Relaxed structures from a DFT study of Mn on Ga's site at the threading edge (a-type) dislocation in GaN (P63mc)

They can include metastable forms and reference structures, such as a clean host or a free molecule. Learned potentials proposed many of the starting structures, and made any amorphous part.

The defect in the perfect supercell (Ga335MnN336, net moment 4 μB), relaxed in r2SCAN:
672
Lattice="17.5099 -19.2996 0 20.6935 19.2996 0 0 0 10.3674" pbc="T T T"
Ga 36.604 -0.937 0.004
Ga 35 1.841 0.004
N 17.49 -17.476 1.917
N 15.911 -14.701 1.946
N 19.103 -14.703 1.943
N 22.287 -14.704 1.945
N 11.141 -11.947 1.949
N 14.324 -11.945 1.948
N 17.51 -11.947 1.945
N 20.696 -11.946 1.946
N 23.879 -11.946 1.947
N 9.55 -9.19 1.949
N 12.733 -9.189 1.948
N 15.918 -9.19 1.947
N 19.102 -9.19 1.947
N 22.287 -9.189 1.947
N 25.47 -9.19 1.948
N 7.959 -6.433 1.948
N 11.142 -6.433 1.948
N 14.326 -6.433 1.948
N 17.51 -6.433 1.948
N 20.694 -6.433 1.948
N 23.878 -6.433 1.948
N 27.061 -6.433 1.949
N 30.244 -6.434 1.95
N 6.368 -3.677 1.948
N 9.551 -3.676 1.948
N 12.735 -3.676 1.948
N 15.918 -3.676 1.948
N 19.102 -3.676 1.948
N 22.285 -3.676 1.948
N 25.469 -3.676 1.949
N 1.592 -0.927 1.947
N 4.776 -0.92 1.946
N 7.96 -0.919 1.947
N 11.143 -0.919 1.948
N 14.327 -0.919 1.948
N 17.51 -0.919 1.948
N 20.693 -0.919 1.949
N 23.876 -0.919 1.949
N 27.06 -0.919 1.95
N 3.186 1.838 1.944
N 6.37 1.839 1.947
N 9.553 1.838 1.947
N 12.736 1.838 1.948
N 15.919 1.838 1.948
N 19.102 1.838 1.949
N 22.285 1.838 1.949
N 25.467 1.838 1.95
N 7.961 4.596 1.947
N 11.144 4.595 1.948
N 14.327 4.595 1.948
N 17.51 4.595 1.949
N 20.693 4.595 1.949
N 23.877 4.595 1.949
N 27.059 4.595 1.95
N 33.425 4.596 1.95
N 9.552 7.353 1.948
N 12.735 7.352 1.948
N 15.918 7.352 1.949
N 19.102 7.352 1.949
N 22.285 7.352 1.949
N 25.468 7.352 1.949
N 28.651 7.352 1.949
N 11.143 10.109 1.949
N 14.326 10.108 1.949
N 17.51 10.108 1.95
N 20.693 10.108 1.95
N 23.877 10.109 1.949
N 27.06 10.109 1.949
N 22.285 12.865 1.95
N 25.469 12.865 1.949
N 23.878 15.62 1.949
N 28.652 -3.676 1.95
N 31.835 -3.677 1.951
N 30.242 -0.919 1.951
N 33.425 -0.92 1.953
N 36.606 -0.93 1.956
N 28.65 1.838 1.95
N 31.83 1.838 1.952
N 35.007 1.839 1.956
N 30.242 4.596 1.95
N 15.917 12.864 1.95
N 19.101 12.864 1.95
N 17.508 15.618 1.953
N 20.693 15.621 1.95
Ga 14.322 -15.622 2.589
Ga 17.505 -15.613 2.568
Ga 20.695 -15.623 2.581
Ga 12.733 -12.865 2.587
Ga 15.916 -12.862 2.585
Ga 19.103 -12.864 2.583
Ga 22.287 -12.865 2.584
Ga 11.142 -10.109 2.587
Ga 14.325 -10.107 2.587
Ga 17.51 -10.109 2.584
Ga 20.695 -10.108 2.585
Ga 23.878 -10.109 2.586
Ga 27.061 -10.109 2.587
Ga 9.551 -7.352 2.587
Ga 12.734 -7.351 2.587
Ga 15.918 -7.352 2.586
Ga 19.102 -7.352 2.586
Ga 22.286 -7.351 2.586
Ga 25.469 -7.352 2.587
Ga 28.652 -7.353 2.588
Ga 4.777 -4.597 2.587
Ga 7.959 -4.595 2.587
Ga 11.143 -4.595 2.587
Ga 14.326 -4.595 2.586
Ga 17.51 -4.595 2.586
Ga 20.693 -4.595 2.587
Ga 23.877 -4.595 2.587
Ga 27.06 -4.595 2.588
Ga 30.243 -4.596 2.589
Ga 3.187 -1.842 2.586
Ga 6.368 -1.838 2.585
Ga 9.552 -1.838 2.586
Ga 12.735 -1.838 2.586
Ga 15.918 -1.838 2.587
Ga 19.102 -1.838 2.587
Ga 22.285 -1.838 2.587
Ga 25.468 -1.838 2.588
Ga 28.651 -1.839 2.589
Ga 31.833 -1.84 2.59
Ga 35.013 -1.845 2.594
Ga 1.6 0.909 2.57
Ga 4.779 0.918 2.583
Ga 7.961 0.919 2.586
Ga 11.144 0.919 2.586
Ga 14.327 0.919 2.587
Ga 17.51 0.919 2.587
Ga 20.693 0.919 2.587
Ga 23.876 0.919 2.588
Ga 27.058 0.919 2.589
Ga 30.24 0.919 2.59
Ga 33.418 0.917 2.594
Ga 36.588 0.905 2.585
Ga 6.369 3.677 2.584
Ga 9.552 3.676 2.586
Ga 12.735 3.676 2.587
Ga 15.918 3.676 2.587
Ga 19.102 3.676 2.587
Ga 22.285 3.676 2.588
Ga 25.468 3.676 2.588
Ga 28.651 3.676 2.589
Ga 31.833 3.677 2.589
Ga 7.96 6.434 2.586
Ga 11.143 6.433 2.587
Ga 14.327 6.433 2.587
Ga 17.51 6.433 2.587
Ga 20.693 6.433 2.588
Ga 23.877 6.433 2.588
Ga 27.06 6.433 2.588
Ga 30.243 6.434 2.588
Ga 12.734 9.19 2.587
Ga 15.918 9.189 2.588
Ga 19.102 9.189 2.588
Ga 22.285 9.19 2.588
Ga 25.469 9.19 2.588
Ga 28.652 9.19 2.587
Ga 14.325 11.946 2.588
Ga 17.509 11.946 2.589
Ga 20.694 11.946 2.588
Ga 23.877 11.946 2.588
Ga 27.061 11.947 2.587
Ga 15.916 14.701 2.59
Ga 19.101 14.702 2.59
Ga 22.286 14.702 2.588
Ga 20.693 17.457 2.59
N 14.325 -15.625 4.543
N 17.509 -15.631 4.526
N 20.695 -15.623 4.534
N 12.734 -12.867 4.541
N 15.918 -12.867 4.538
N 19.102 -12.866 4.536
N 22.286 -12.866 4.537
N 11.142 -10.109 4.54
N 14.326 -10.109 4.54
N 17.51 -10.109 4.538
N 20.694 -10.108 4.538
N 23.878 -10.109 4.539
N 27.061 -10.109 4.54
N 9.551 -7.352 4.54
N 12.734 -7.352 4.54
N 15.918 -7.352 4.539
N 19.102 -7.352 4.539
N 22.286 -7.352 4.54
N 25.469 -7.352 4.54
N 28.652 -7.352 4.541
N 4.776 -4.596 4.54
N 7.959 -4.595 4.54
N 11.143 -4.595 4.54
N 14.326 -4.595 4.54
N 17.51 -4.595 4.54
N 20.694 -4.595 4.54
N 23.877 -4.595 4.54
N 27.06 -4.595 4.541
N 30.244 -4.596 4.542
N 3.184 -1.838 4.54
N 6.368 -1.838 4.539
N 9.551 -1.838 4.539
N 12.735 -1.838 4.54
N 15.918 -1.838 4.54
N 19.102 -1.838 4.54
N 22.285 -1.838 4.541
N 25.468 -1.838 4.541
N 28.651 -1.838 4.542
N 31.835 -1.839 4.544
N 35.018 -1.839 4.547
N 1.586 0.922 4.527
N 4.776 0.919 4.537
N 7.96 0.919 4.539
N 11.144 0.919 4.539
N 14.327 0.919 4.54
N 17.51 0.919 4.54
N 20.693 0.919 4.541
N 23.876 0.919 4.541
N 27.06 0.919 4.542
N 30.243 0.919 4.543
N 33.426 0.918 4.547
N 36.611 0.919 4.539
N 6.368 3.677 4.537
N 9.552 3.676 4.539
N 12.735 3.676 4.54
N 15.918 3.676 4.54
N 19.102 3.676 4.541
N 22.285 3.676 4.541
N 25.468 3.676 4.541
N 28.652 3.676 4.542
N 31.835 3.676 4.543
N 7.96 6.434 4.539
N 11.143 6.433 4.54
N 14.327 6.433 4.54
N 17.51 6.433 4.541
N 20.694 6.433 4.541
N 23.877 6.433 4.541
N 27.06 6.433 4.541
N 30.244 6.433 4.541
N 12.735 9.19 4.541
N 15.918 9.19 4.541
N 19.102 9.19 4.541
N 22.285 9.19 4.541
N 25.469 9.19 4.541
N 28.652 9.19 4.541
N 14.326 11.947 4.542
N 17.51 11.947 4.542
N 20.693 11.947 4.542
N 23.877 11.947 4.541
N 27.061 11.947 4.541
N 15.917 14.703 4.543
N 19.101 14.704 4.543
N 22.285 14.704 4.542
N 20.692 17.461 4.544
Ga 17.508 -17.463 5.185
Ga 15.918 -14.705 5.175
Ga 19.103 -14.705 5.17
Ga 22.287 -14.704 5.175
Ga 11.142 -11.947 5.179
Ga 14.326 -11.947 5.178
Ga 17.51 -11.947 5.177
Ga 20.694 -11.947 5.176
Ga 23.878 -11.947 5.177
Ga 9.551 -9.19 5.179
Ga 12.734 -9.19 5.178
Ga 15.918 -9.19 5.178
Ga 19.102 -9.19 5.177
Ga 22.286 -9.19 5.178
Ga 25.469 -9.19 5.178
Ga 7.959 -6.433 5.179
Ga 11.143 -6.433 5.178
Ga 14.326 -6.433 5.178
Ga 17.51 -6.433 5.178
Ga 20.694 -6.433 5.178
Ga 23.877 -6.433 5.179
Ga 27.061 -6.433 5.179
Ga 30.244 -6.434 5.18
Ga 6.368 -3.676 5.178
Ga 9.551 -3.676 5.178
Ga 12.735 -3.676 5.178
Ga 15.918 -3.676 5.178
Ga 19.102 -3.676 5.178
Ga 22.285 -3.676 5.179
Ga 25.469 -3.676 5.179
Ga 28.652 -3.676 5.18
Ga 31.835 -3.677 5.182
Ga 1.592 -0.919 5.176
Ga 4.776 -0.919 5.178
Ga 7.96 -0.919 5.178
Ga 11.143 -0.919 5.178
Ga 14.327 -0.919 5.178
Ga 17.51 -0.919 5.179
Ga 20.693 -0.919 5.179
Ga 23.876 -0.919 5.179
Ga 27.06 -0.919 5.18
Ga 30.243 -0.919 5.182
Ga 33.426 -0.92 5.185
Ga 36.61 -0.92 5.184
Ga 3.184 1.839 5.171
Ga 6.368 1.839 5.176
Ga 9.552 1.838 5.178
Ga 12.735 1.838 5.178
Ga 15.918 1.838 5.179
Ga 19.102 1.838 5.179
Ga 22.285 1.838 5.179
Ga 25.468 1.838 5.18
Ga 28.651 1.838 5.181
Ga 31.833 1.839 5.183
Ga 35.018 1.838 5.184
Ga 7.96 4.595 5.177
Ga 11.144 4.595 5.178
Ga 14.327 4.595 5.179
Ga 17.51 4.595 5.179
Ga 20.693 4.595 5.179
Ga 23.877 4.595 5.18
Ga 27.06 4.595 5.18
Ga 30.243 4.596 5.181
Ga 33.426 4.596 5.181
Ga 9.552 7.352 5.178
Ga 12.735 7.352 5.179
Ga 15.918 7.352 5.179
Ga 19.102 7.352 5.18
Ga 22.285 7.352 5.18
Ga 25.468 7.352 5.18
Ga 28.652 7.352 5.18
Ga 11.143 10.109 5.179
Ga 14.326 10.108 5.18
Ga 17.51 10.109 5.18
Ga 20.694 10.109 5.18
Ga 23.877 10.109 5.18
Ga 27.061 10.109 5.179
Ga 15.918 12.865 5.181
Ga 19.102 12.865 5.181
Ga 22.285 12.866 5.18
Ga 25.469 12.866 5.179
Ga 17.509 15.621 5.183
Ga 20.693 15.622 5.182
Ga 23.877 15.623 5.179
N 17.512 -17.46 7.145
N 15.918 -14.704 7.128
N 19.106 -14.702 7.122
N 22.289 -14.703 7.128
N 11.142 -11.947 7.133
N 14.325 -11.946 7.131
N 17.51 -11.947 7.13
N 20.696 -11.945 7.128
N 23.879 -11.946 7.13
N 9.55 -9.19 7.132
N 12.734 -9.189 7.132
N 15.918 -9.19 7.131
N 19.102 -9.19 7.13
N 22.287 -9.189 7.13
N 25.47 -9.189 7.131
N 7.959 -6.433 7.132
N 11.142 -6.433 7.132
N 14.326 -6.433 7.132
N 17.51 -6.433 7.131
N 20.694 -6.433 7.131
N 23.878 -6.432 7.132
N 27.061 -6.433 7.133
N 30.244 -6.434 7.133
N 6.368 -3.676 7.132
N 9.551 -3.676 7.131
N 12.735 -3.676 7.132
N 15.918 -3.676 7.132
N 19.102 -3.676 7.132
N 22.285 -3.676 7.132
N 25.469 -3.676 7.133
N 28.652 -3.676 7.134
N 31.836 -3.677 7.135
N 1.593 -0.919 7.13
N 4.776 -0.919 7.131
N 7.96 -0.919 7.131
N 11.143 -0.919 7.131
N 14.327 -0.919 7.132
N 17.51 -0.919 7.132
N 20.693 -0.919 7.132
N 23.877 -0.919 7.133
N 27.06 -0.919 7.133
N 30.244 -0.919 7.135
N 33.427 -0.919 7.138
N 36.611 -0.916 7.141
N 3.188 1.84 7.124
N 6.371 1.839 7.129
N 9.553 1.839 7.13
N 12.736 1.838 7.131
N 15.919 1.838 7.132
N 19.102 1.838 7.132
N 22.285 1.838 7.133
N 25.468 1.838 7.133
N 28.651 1.838 7.134
N 31.834 1.839 7.135
N 35.021 1.836 7.14
N 7.961 4.596 7.13
N 11.144 4.595 7.131
N 14.327 4.595 7.132
N 17.51 4.595 7.132
N 20.693 4.595 7.133
N 23.877 4.595 7.133
N 27.06 4.595 7.133
N 30.243 4.595 7.134
N 33.427 4.595 7.134
N 9.552 7.353 7.131
N 12.735 7.352 7.132
N 15.919 7.352 7.133
N 19.102 7.352 7.133
N 22.285 7.352 7.133
N 25.468 7.352 7.133
N 28.652 7.352 7.133
N 11.143 10.109 7.132
N 14.327 10.109 7.133
N 17.51 10.109 7.133
N 20.694 10.109 7.133
N 23.877 10.109 7.133
N 27.06 10.109 7.133
N 15.918 12.865 7.134
N 19.102 12.866 7.134
N 22.285 12.866 7.133
N 25.469 12.865 7.132
N 17.51 15.622 7.136
N 20.693 15.624 7.135
N 23.877 15.622 7.132
Ga 14.327 -15.622 7.773
Ga 17.515 -15.61 7.776
Ga 20.697 -15.622 7.765
Ga 12.734 -12.865 7.771
Ga 15.918 -12.864 7.77
Ga 19.104 -12.863 7.768
Ga 22.287 -12.865 7.768
Ga 11.142 -10.109 7.771
Ga 14.326 -10.108 7.77
Ga 17.51 -10.108 7.769
Ga 20.695 -10.107 7.769
Ga 23.878 -10.108 7.769
Ga 27.061 -10.109 7.77
Ga 9.551 -7.352 7.771
Ga 12.734 -7.351 7.77
Ga 15.918 -7.352 7.77
Ga 19.102 -7.352 7.77
Ga 22.286 -7.351 7.77
Ga 25.469 -7.352 7.771
Ga 28.652 -7.352 7.771
Ga 4.776 -4.596 7.771
Ga 7.959 -4.595 7.77
Ga 11.143 -4.595 7.77
Ga 14.326 -4.595 7.77
Ga 17.51 -4.595 7.77
Ga 20.694 -4.595 7.77
Ga 23.877 -4.595 7.771
Ga 27.06 -4.595 7.772
Ga 30.244 -4.596 7.773
Ga 3.186 -1.84 7.771
Ga 6.368 -1.838 7.77
Ga 9.552 -1.838 7.77
Ga 12.735 -1.838 7.77
Ga 15.918 -1.838 7.77
Ga 19.102 -1.838 7.771
Ga 22.285 -1.838 7.771
Ga 25.468 -1.838 7.772
Ga 28.651 -1.838 7.773
Ga 31.834 -1.839 7.775
Ga 35.017 -1.84 7.777
Ga 1.605 0.918 7.777
Ga 4.78 0.92 7.769
Ga 7.962 0.919 7.769
Ga 11.144 0.919 7.77
Ga 14.327 0.919 7.77
Ga 17.51 0.919 7.771
Ga 20.693 0.919 7.771
Ga 23.876 0.919 7.771
Ga 27.059 0.919 7.772
Ga 30.242 0.919 7.773
Ga 33.424 0.918 7.777
Ga 36.61 0.919 7.787
Ga 6.37 3.677 7.768
Ga 9.553 3.676 7.769
Ga 12.736 3.676 7.77
Ga 15.919 3.676 7.771
Ga 19.102 3.676 7.771
Ga 22.285 3.676 7.771
Ga 25.468 3.676 7.772
Ga 28.651 3.676 7.772
Ga 31.835 3.677 7.773
Ga 7.961 6.434 7.769
Ga 11.144 6.433 7.77
Ga 14.327 6.433 7.771
Ga 17.51 6.433 7.771
Ga 20.694 6.433 7.771
Ga 23.877 6.433 7.771
Ga 27.06 6.433 7.772
Ga 30.244 6.434 7.772
Ga 12.735 9.19 7.771
Ga 15.918 9.19 7.771
Ga 19.102 9.19 7.772
Ga 22.285 9.19 7.771
Ga 25.469 9.19 7.771
Ga 28.652 9.19 7.771
Ga 14.326 11.946 7.772
Ga 17.51 11.946 7.772
Ga 20.694 11.947 7.772
Ga 23.877 11.947 7.771
Ga 27.061 11.947 7.771
Ga 15.917 14.703 7.773
Ga 19.102 14.703 7.774
Ga 22.286 14.704 7.772
Ga 20.695 17.462 7.774
N 14.324 -15.622 9.726
N 17.516 -15.566 9.721
N 20.701 -15.619 9.718
N 12.732 -12.864 9.724
N 15.911 -12.852 9.722
N 19.111 -12.85 9.72
N 22.289 -12.863 9.721
N 11.142 -10.108 9.724
N 14.324 -10.104 9.723
N 17.51 -10.106 9.722
N 20.697 -10.103 9.722
N 23.879 -10.107 9.723
N 27.062 -10.109 9.723
N 9.551 -7.352 9.724
N 12.734 -7.35 9.723
N 15.918 -7.351 9.723
N 19.102 -7.35 9.723
N 25.469 -7.351 9.724
N 28.652 -7.352 9.725
N 22.287 -7.349 9.723
N 4.779 -4.6 9.724
N 7.96 -4.596 9.723
N 11.143 -4.595 9.723
N 14.327 -4.594 9.723
N 17.51 -4.594 9.723
N 20.694 -4.594 9.724
N 23.877 -4.594 9.724
N 27.06 -4.595 9.725
N 30.243 -4.596 9.726
N 3.192 -1.851 9.723
N 35.011 -1.851 9.729
N 6.371 -1.84 9.723
N 9.553 -1.838 9.723
N 12.736 -1.838 9.723
N 15.919 -1.838 9.723
N 19.102 -1.838 9.724
N 22.285 -1.838 9.724
N 25.468 -1.838 9.725
N 28.651 -1.839 9.726
N 31.833 -1.84 9.728
N 1.645 0.897 9.725
N 4.795 0.919 9.721
N 7.967 0.919 9.722
N 11.146 0.919 9.723
N 14.328 0.919 9.723
N 17.51 0.919 9.724
N 20.693 0.919 9.724
N 23.876 0.919 9.725
N 27.058 0.919 9.725
N 30.238 0.918 9.726
N 33.412 0.918 9.728
N 6.372 3.678 9.721
N 9.554 3.676 9.723
N 12.736 3.676 9.723
N 15.919 3.676 9.724
N 19.102 3.676 9.724
N 22.285 3.676 9.725
N 25.468 3.676 9.725
N 28.651 3.676 9.726
N 31.833 3.677 9.727
N 7.962 6.435 9.722
N 11.144 6.433 9.723
N 14.327 6.433 9.724
N 17.51 6.433 9.724
N 20.693 6.433 9.725
N 23.877 6.433 9.725
N 27.06 6.433 9.725
N 30.243 6.434 9.725
N 12.734 9.19 9.724
N 15.918 9.19 9.725
N 19.102 9.189 9.725
N 22.285 9.189 9.725
N 25.469 9.19 9.725
N 28.652 9.19 9.724
N 14.325 11.945 9.725
N 17.509 11.946 9.726
N 20.693 11.946 9.725
N 23.877 11.946 9.725
N 27.062 11.945 9.724
N 15.914 14.699 9.726
N 19.101 14.702 9.727
N 22.286 14.701 9.725
N 20.694 17.459 9.727
N 36.567 0.895 9.756
Mn 17.499 -17.469 10.365
Ga 15.918 -14.695 10.357
Ga 19.11 -14.692 10.353
Ga 22.29 -14.701 10.358
Ga 11.141 -11.946 10.363
Ga 14.322 -11.941 10.362
Ga 17.511 -11.945 10.357
Ga 20.699 -11.939 10.36
Ga 23.88 -11.945 10.361
Ga 9.55 -9.19 10.363
Ga 12.733 -9.187 10.362
Ga 15.918 -9.189 10.361
Ga 19.103 -9.188 10.361
Ga 22.288 -9.187 10.361
Ga 25.47 -9.189 10.362
Ga 7.959 -6.433 10.362
Ga 11.142 -6.432 10.362
Ga 14.326 -6.432 10.362
Ga 17.51 -6.432 10.362
Ga 20.694 -6.432 10.362
Ga 23.878 -6.432 10.362
Ga 27.061 -6.433 10.363
Ga 30.244 -6.434 10.364
Ga 6.368 -3.677 10.362
Ga 9.552 -3.676 10.362
Ga 12.735 -3.676 10.362
Ga 15.918 -3.676 10.362
Ga 19.102 -3.676 10.362
Ga 22.285 -3.676 10.362
Ga 25.469 -3.676 10.363
Ga 28.651 -3.677 10.364
Ga 31.834 -3.678 10.365
Ga 1.601 -0.924 10.359
Ga 4.778 -0.919 10.358
Ga 7.961 -0.919 10.361
Ga 11.144 -0.919 10.362
Ga 14.327 -0.919 10.362
Ga 17.51 -0.919 10.362
Ga 20.693 -0.919 10.363
Ga 23.876 -0.919 10.363
Ga 27.059 -0.919 10.364
Ga 30.242 -0.92 10.365
Ga 33.425 -0.921 10.366
Ga 3.201 1.84 10.355
Ga 6.378 1.839 10.36
Ga 9.556 1.838 10.361
Ga 12.737 1.838 10.362
Ga 15.919 1.838 10.362
Ga 19.102 1.838 10.363
Ga 22.285 1.838 10.363
Ga 25.467 1.838 10.364
Ga 28.648 1.838 10.364
Ga 31.826 1.839 10.366
Ga 7.963 4.597 10.361
Ga 11.145 4.595 10.362
Ga 14.327 4.595 10.362
Ga 17.51 4.595 10.363
Ga 20.693 4.595 10.363
Ga 23.876 4.595 10.363
Ga 27.059 4.596 10.364
Ga 30.242 4.596 10.364
Ga 33.426 4.598 10.363
Ga 9.553 7.353 10.362
Ga 12.735 7.352 10.362
Ga 15.918 7.352 10.363
Ga 19.102 7.352 10.363
Ga 22.285 7.352 10.363
Ga 25.468 7.352 10.363
Ga 28.651 7.352 10.363
Ga 11.143 10.109 10.363
Ga 14.326 10.108 10.363
Ga 17.51 10.108 10.364
Ga 20.693 10.108 10.364
Ga 23.877 10.108 10.363
Ga 27.061 10.108 10.363
Ga 15.916 12.863 10.364
Ga 19.102 12.864 10.364
Ga 22.285 12.864 10.363
Ga 25.47 12.863 10.363
Ga 17.506 15.615 10.366
Ga 20.695 15.621 10.364
Ga 23.881 15.617 10.363
